Relaxed crystal structures

Li2Ti3Sb3 (P63/mcm), relaxed in r2SCAN:
{"group": "P6_3/mcm", "cell": {"a": 7.994, "c": 5.51}, "sites": [["Li", "4d", "1/3", "2/3", 0], ["Ti", "6g", 0.2327, 0, 0.25], ["Sb", "6g", 0.6077, 0, 0.25]]}

Ti5In3 (P63/mcm), relaxed in r2SCAN:
{"group": "P6_3/mcm", "cell": {"a": 8.099, "c": 5.441}, "sites": [["Ti", "4d", "1/3", "2/3", 0], ["Ti", "6g", 0.2244, 0, 0.25], ["In", "6g", 0.6027, 0, 0.25]]}

Ti3V2Sn3 (P63/mcm), relaxed in r2SCAN:
{"group": "P6_3/mcm", "cell": {"a": 7.964, "c": 5.309}, "sites": [["V", "4d", "1/3", "2/3", 0], ["Ti", "6g", 0.2335, 0, 0.25], ["Sn", "6g", 0.6039, 0, 0.25]]}

Sc2Ti3Sn3 (P63/mcm), relaxed in r2SCAN:
{"group": "P6_3/mcm", "cell": {"a": 8.191, "c": 5.728}, "sites": [["Sc", "4d", "1/3", "2/3", 0], ["Ti", "6g", 0.2404, 0, 0.25], ["Sn", "6g", 0.6156, 0, 0.25]]}

Ti5Pt3 (P63/mcm), relaxed in r2SCAN:
{"group": "P6_3/mcm", "cell": {"a": 7.792, "c": 4.969}, "sites": [["Ti", "4d", "1/3", "2/3", 0], ["Ti", "6g", 0.2431, 0, 0.25], ["Pt", "6g", 0.6021, 0, 0.25]]}

Ti5Pt3 (P63/mcm), relaxed in PBEsol:
{"group": "P6_3/mcm", "cell": {"a": 7.747, "c": 4.915}, "sites": [["Ti", "4d", "1/3", "2/3", 0], ["Ti", "6g", 0.242, 0, 0.25], ["Pt", "6g", 0.601, 0, 0.25]]}
